Relaxed surfaces of AgSbCu2S4 (I-42m)

Miller indices refer to the conventional cell with roughly a = 5.6 Å, c = 10.3 Å. A slab's termination, or an adsorbate's site, needn't be the most stable one. Unless it was free, the lattice is the bulk crystal's, which may come from another functional.

A (001) slab (3 Ag, 6 Cu, 12 S and 3 Sb atoms), relaxed in r2SCAN+rVV10:
24
Lattice="5.5513 0 0 0 5.5513 0 0 0 30.3885" pbc="T T F"
S 4.146 1.189 8.338
Cu 0 2.776 8.309
S 1.405 4.362 8.338
Ag 2.776 2.776 9.795
Sb 0 0 9.87
S 1.346 1.343 11.355
S 4.206 4.208 11.355
Cu 2.776 0 12.532
Cu 0 2.776 12.52
S 4.114 1.439 13.703
S 1.437 4.112 13.703
Ag 0 0 15.194
Sb 2.776 2.776 15.194
S 1.437 1.439 16.685
S 4.114 4.112 16.685
Cu 2.776 0 17.856
Cu 0 2.776 17.868
S 4.206 1.343 19.034
S 1.346 4.208 19.034
Sb 0 0 20.519
Ag 2.776 2.776 20.593
S 1.405 1.189 22.051
Cu 0 2.776 22.08
S 4.146 4.362 22.051

A (001) slab (3 Ag, 6 Cu, 12 S and 3 Sb atoms), relaxed in r2SCAN+rVV10 with the first 8 atoms held:
24
Lattice="5.5513 0 0 0 5.5513 0 0 0 28.8967" pbc="T T F"
S 1.338 1.338 12.53
S 4.213 4.213 12.53
Cu 2.776 0 13.702
Cu 0 2.776 13.702
S 4.113 1.438 14.875
S 1.438 4.113 14.875
Ag 0 0 16.367
Sb 2.776 2.776 16.367
S 2.027 2.027 7.357
S 3.524 3.524 7.359
Cu 2.776 0 8.254
Cu 0 2.776 8.254
S 4.265 1.287 9.53
S 1.287 4.265 9.53
Sb 0 0 11.049
Ag 2.775 2.775 11.006
S 1.434 1.434 17.863
S 4.121 4.121 17.863
Cu 5.549 2.801 19.044
Cu 2.801 5.549 19.044
S 4.278 1.32 20.23
S 1.32 4.278 20.23
Ag 2.079 2.079 21.132
Sb 0.211 0.211 21.81

A (102) slab (6 Ag, 12 Cu, 24 S and 6 Sb atoms), relaxed in r2SCAN+rVV10:
48
Lattice="5.5513 0 0 0 15.3909 0 0 0 24.3106" pbc="T T F"
S 1.598 7.493 7.07
Sb 3.081 9.429 7.128
S 1.28 3.956 7.292
S 1.38 11.163 7.416
S 1.458 14.948 7.429
Ag 2.276 1.874 7.823
Cu 2.521 5.666 7.898
Cu 2.427 13.01 8.019
Cu 0.151 3.526 9.139
Ag 0.154 7.502 9.077
S 4.316 12.909 9.124
S 4.236 5.325 9.246
Cu 0.057 10.985 9.232
S 4.261 1.729 9.346
Sb 5.541 15.024 9.282
S 4.061 9.359 9.396
S 1.438 3.377 11.089
S 1.366 11.005 11.117
Ag 2.791 13.115 11.117
Cu 2.851 1.546 11.154
Sb 2.788 5.382 11.202
Cu 2.732 9.19 11.218
S 1.391 7.357 11.314
S 1.362 15.174 11.293
S 4.138 1.278 13.018
S 4.167 9.095 12.997
Cu 5.508 7.263 13.093
Sb 0.013 11.071 13.108
Ag 0.016 3.337 13.194
S 4.142 5.448 13.194
S 4.214 13.076 13.221
Cu 0.076 14.906 13.156
S 1.285 7.094 14.914
Sb 2.765 1.428 15.029
S 1.485 14.724 14.964
Cu 2.833 5.468 15.079
S 1.46 11.127 15.065
S 1.54 3.544 15.187
Ag 2.93 8.95 15.234
Cu 2.927 12.927 15.172
Cu 5.202 3.442 16.292
Cu 5.297 10.786 16.413
Ag 5.052 14.578 16.488
S 4.234 1.505 16.882
S 4.156 5.29 16.894
S 4.056 12.496 17.019
Sb 0.305 7.024 17.182
S 4.373 8.959 17.241

A (112) slab (4 Ag, 8 Cu, 16 S and 4 Sb atoms), relaxed in r2SCAN+rVV10 with the first 16 atoms held:
32
Lattice="6.6191 0 0 0 7.8507 0 0 0 24.7665" pbc="T T F"
S 0.762 2.033 10.361
S 0.762 5.817 10.361
S 4.37 0 10.493
S 4.286 3.925 10.607
Ag 1.963 0 11.245
Cu 5.273 1.963 11.245
Sb 1.963 3.925 11.245
Cu 5.273 5.888 11.245
S 5.053 1.892 13.521
S 5.053 5.959 13.521
S 2.043 3.925 13.653
S 1.959 0 13.767
Sb 6.255 0 14.406
Cu 2.945 1.963 14.406
Ag 6.255 3.925 14.406
Cu 2.945 5.888 14.406
S 3.123 1.919 7.331
S 0.201 3.925 7.266
S 3.123 5.932 7.331
S 6.609 0 7.397
Cu 0.933 1.997 8.024
Ag 4.525 3.925 7.985
Cu 0.933 5.853 8.024
Sb 4.292 0 8.071
S 2.703 2.121 16.681
S 2.703 5.73 16.681
S 6.289 0 16.869
Ag 3.827 0 16.985
Cu 0.512 2.054 16.959
S 6.007 3.925 17.027
Cu 0.512 5.796 16.959
Sb 3.723 3.925 17.969

A (101) slab (6 Ag, 12 Cu, 24 S and 6 Sb atoms), relaxed in r2SCAN+rVV10:
48
Lattice="5.5513 0 0 0 12.0179 0 0 0 29.1706" pbc="T T F"
S 1.391 4.239 7.791
S 3.953 9.933 7.841
Ag 5.497 11.665 8.159
Cu 2.625 2.955 9.021
S 4.067 6.555 9.026
S 1.709 0.873 9.093
Cu 5.168 8.477 9.09
Sb 0.06 4.841 9.6
Sb 2.718 10.735 9.751
S 1.456 8.679 10.23
S 4.414 2.848 10.267
Cu 0.184 1.04 10.829
Cu 2.856 6.979 10.897
S 4.19 11.513 11.526
S 1.294 5.48 11.573
Ag 2.734 3.493 12.034
Ag 5.515 9.465 12.105
S 1.406 1.442 12.734
S 4.115 7.473 12.749
Cu 5.524 5.804 13.399
Cu 2.874 11.818 13.37
S 1.483 10.12 14.037
S 4.183 4.092 14.056
Sb 5.541 2.163 14.56
Sb 2.766 8.171 14.611
S 4.259 0.215 15.134
S 1.407 6.243 15.115
Cu 2.749 4.53 15.772
Cu 0.098 10.534 15.801
S 1.339 2.861 16.421
S 4.182 8.892 16.437
Ag 2.739 0.869 17.066
Ag 5.509 6.842 17.136
S 4.07 4.854 17.598
S 1.414 10.839 17.645
Cu 0.08 3.355 18.274
Cu 2.96 9.295 18.342
S 4.231 1.655 18.941
S 1.638 7.487 18.904
Sb 5.494 11.617 19.42
Sb 2.836 5.494 19.571
Cu 2.392 1.857 20.081
S 1.291 3.78 20.144
Cu 5.401 7.38 20.15
S 4.484 9.462 20.077
Ag 2.721 10.687 21.011
S 1.178 0.402 21.329
S 4.167 6.095 21.38

A (111) slab (6 Ag, 12 Cu, 24 S and 6 Sb atoms), relaxed in r2SCAN+rVV10 with the first 19 atoms held:
48
Lattice="7.8507 0 0 -3.9253 11.3588 0 0 0 25.0013" pbc="T T F"
Sb 0 5.001 10.434
Ag 3.925 5.001 10.434
S 3.925 0.746 10.883
S 0 0.697 11.016
Cu 1.963 1.822 11.355
Cu 5.888 1.822 11.355
S -2.033 8.602 11.761
S 2.033 8.602 11.761
Ag 0 10.002 12.276
Sb 3.925 10.002 12.276
S 0 5.747 12.725
S 3.925 5.698 12.858
Cu -1.963 6.823 13.197
Cu 1.963 6.823 13.197
S 2.033 2.245 13.602
S 5.817 2.245 13.602
Ag 0 3.645 14.118
Sb 3.925 3.645 14.118
S 3.925 10.748 14.567
S 0 2.373 7.071
S 3.925 1.88 7.369
Cu 1.904 2.539 8.012
Cu 5.947 2.539 8.012
S -1.96 9.952 8.233
S 1.96 9.952 8.233
Ag 0 0.258 8.362
Sb 0 11.187 8.636
S 0 6.992 9.124
S 3.925 7.033 9.059
Cu -2.027 8.037 9.516
Cu 2.027 8.037 9.516
S 1.94 3.592 9.968
S 5.911 3.592 9.968
S 0 10.547 14.702
Cu 1.994 0.429 15.056
Cu 5.857 0.429 15.056
S -1.805 7.248 15.443
S 1.805 7.248 15.443
Ag 3.925 8.447 15.45
Cu 1.87 5.19 16.281
Cu 5.981 5.19 16.281
Sb 0 8.691 16.318
S 3.925 4.303 16.46
S 0 4.108 16.657
Ag 3.925 1.871 17.164
S 1.8 0.677 17.293
S 6.051 0.677 17.293
Sb 0 2.055 18.12

A (213) slab (6 Ag, 12 Cu, 24 S and 6 Sb atoms), relaxed in r2SCAN+rVV10 with the first 18 atoms held:
48
Lattice="6.6191 0 0 2.3279 12.1928 0 0 0 26.4288" pbc="T T F"
Cu 7.601 8.659 11.089
S 0.762 0.555 11.27
Ag 4.291 10.554 11.597
S 4.286 2.318 11.998
Cu 5.273 0.257 12.106
S 7.381 4.209 12.251
Sb 1.963 2.153 12.615
S 4.37 6.139 12.906
Cu 5.273 4.048 13.124
S 7.381 8.137 13.305
Ag 1.963 5.944 13.632
S 4.286 9.9 14.033
Cu 5.273 7.839 14.141
S 7.381 11.792 14.286
Sb 1.963 9.735 14.65
S 2.043 1.528 14.941
Cu 5.273 11.63 15.159
S 5.053 3.527 15.34
S 5.43 10.072 7.143
S 2.313 11.701 7.784
S 3.134 1.393 8.346
Ag 6.294 8.231 8.309
Cu 3.602 10.047 8.474
S 6.845 3.202 8.609
Sb 6.668 11.587 8.559
Cu 0.968 1.175 9.013
S 3.154 5.104 9.283
Ag 4.637 3.068 9.529
Cu 1.049 4.67 9.977
S 6.715 6.764 10.088
S 3.069 8.823 10.207
Sb 4.292 6.713 10.568
S 6.714 10.758 10.85
Ag 6.211 1.28 15.88
S 1.934 5.167 16.05
Cu 3.019 3.101 16.25
S 5.11 7.176 16.343
Cu 2.915 7.046 16.537
Sb 6.235 5.059 16.779
S 2.071 9.06 17.012
Ag 6.231 9.163 17.218
S 5.053 11.25 17.403
Cu 2.854 11.055 17.65
S 6.084 0.639 18.338
S 2.804 2.643 18.436
Cu 0.584 2.551 18.561
S 6.103 4.436 18.99
Sb 3.698 0.528 19.136
